Relaxed surfaces of MoSi7Se8S7Cl (P1)

Miller indices refer to the conventional cell with roughly a = 6.5 Å, b = 10.0 Å, c = 12.1 Å, alpha = 50.8°, beta = 103.0°, gamma = 96.8°. A slab's termination, or an adsorbate's site, needn't be the most stable one. Unless it was free, the lattice is the bulk crystal's, which may come from another functional.

A (100) slab (2 Cl, 2 Mo, 14 S, 16 Se and 14 Si atoms, net moment 6 μB), relaxed in r2SCAN+rVV10 with the first 23 atoms held:
48
Lattice="9.6936 0 0 -2.4412 9.713 0 0 0 25.1324" pbc="T T F"
Si -0.042 4.855 10.042
Si 3.319 5.934 10.1
Si 3.521 9.591 10.217
Si 9.143 1.252 10.385
S 7.632 5.617 10.424
S 4.255 4.15 10.791
Se 4.687 7.682 10.832
S 3.997 0.227 10.953
Se 1.301 6.435 11.017
Se 0.658 3.022 11.182
Se 7.103 1.537 11.293
Cl -1.943 9.396 11.456
Se 5.538 5.809 13.676
Se 5.205 2.165 14.247
S 8.456 3.504 14.349
Se 1.721 1.099 14.425
S 2.235 4.54 14.407
Se -1.152 7.206 14.456
S 2.162 8.493 14.521
Si 6.393 4.049 14.703
S 5.675 9.26 14.842
Si 3.167 2.72 15.081
Si 0.146 8.85 15.222
Se 6.515 6.802 7.264
Se 6.191 3.157 7.841
Se 2.698 2.075 8.014
S -0.262 4.492 7.964
S 3.213 5.519 8.025
Se -0.188 8.189 8.081
S 3.127 9.473 8.143
Si 7.365 5.049 8.299
S 9.081 0.523 8.461
Si 4.146 3.692 8.683
Si 3.55 0.119 8.836
Mo 7.292 8.04 9.319
Mo 6.329 7.067 15.707
Si 8.682 3.88 16.424
Si 2.355 4.953 16.48
Si 2.554 8.597 16.602
Si 8.155 0.281 16.773
S 6.669 4.657 16.808
S 3.29 3.178 17.18
Se 3.722 6.687 17.226
S 0.591 8.95 17.338
Se 0.335 5.457 17.388
Se -0.352 2.055 17.596
Se 6.117 0.541 17.694
Cl 6.802 8.445 17.855
